Relaxed structures: Pnma MoO3(100) on F-43m ZnSe(110)

3 cells of MoO3(100) on 2 of ZnSe(110), with [001] along [1-10]; the film is strained by +2.3% and +2.1% in the plane and −2.3% along its normal. The learned potential PET-MAD placed the film on the substrate, for up to three pairs of terminations. DFT then relaxed up to 6 Å on each side of the interface, with the rest of the substrate held and the rest of the film rigid, and the same atoms of each slab alone.

The strained slab of Pnma MoO3(100) alone (18 Mo and 54 O atoms), relaxed in r2SCAN+rVV10:
72
Lattice="3.9914 0 0 0 11.2894 0 0 0 33.6" pbc="T T F"
O 3.953 0.575 7.177
O 3.952 4.337 7.177
O 3.952 8.101 7.177
Mo 3.734 0.574 8.829
Mo 3.734 4.337 8.829
Mo 3.734 8.1 8.829
O 2.006 0.576 9.009
O 2.006 4.338 9.008
O 2.006 8.102 9.008
O 0.054 2.457 9.325
O 0.054 6.221 9.325
O 0.054 9.984 9.325
O 0.132 0.574 11.105
O 0.131 4.337 11.106
O 0.132 8.1 11.105
O 2.165 2.455 11.414
O 2.166 6.219 11.414
O 2.165 9.982 11.414
Mo 0.443 2.454 11.598
Mo 0.444 6.218 11.598
Mo 0.443 9.981 11.598
O 0.227 2.456 13.255
O 0.227 6.219 13.255
O 0.227 9.982 13.255
O 2.222 0.573 13.807
O 2.222 4.336 13.807
O 2.222 8.099 13.807
Mo 2.428 0.581 15.47
Mo 2.428 4.344 15.47
Mo 2.428 8.107 15.47
O 0.16 0.626 15.659
O 0.16 4.389 15.659
O 0.16 8.152 15.659
O 2.116 2.48 15.965
O 2.116 6.243 15.965
O 2.116 10.006 15.965
O 2.068 0.593 17.746
O 2.068 4.356 17.746
O 2.068 8.119 17.746
O 0.031 2.452 18.056
O 0.031 6.215 18.056
O 0.031 9.979 18.056
Mo 1.754 2.482 18.242
Mo 1.754 6.245 18.242
Mo 1.754 10.008 18.242
O 1.961 2.486 19.905
O 1.961 6.249 19.905
O 1.961 10.012 19.905
O 3.955 0.606 20.46
O 3.955 4.369 20.46
O 3.955 8.132 20.46
Mo 3.748 0.606 22.122
Mo 3.748 4.37 22.122
Mo 3.748 8.133 22.122
O 2.025 0.604 22.313
O 2.025 4.367 22.313
O 2.025 8.13 22.313
O 0.063 2.485 22.614
O 0.063 6.248 22.614
O 0.063 10.011 22.614
O 0.115 0.603 24.403
O 0.115 4.366 24.403
O 0.115 8.129 24.403
O 2.155 2.483 24.731
O 2.155 6.246 24.731
O 2.155 10.009 24.731
Mo 0.426 2.481 24.906
Mo 0.426 6.244 24.906
Mo 0.426 10.007 24.906
O 0.204 2.485 26.558
O 0.204 6.248 26.558
O 0.204 10.011 26.558
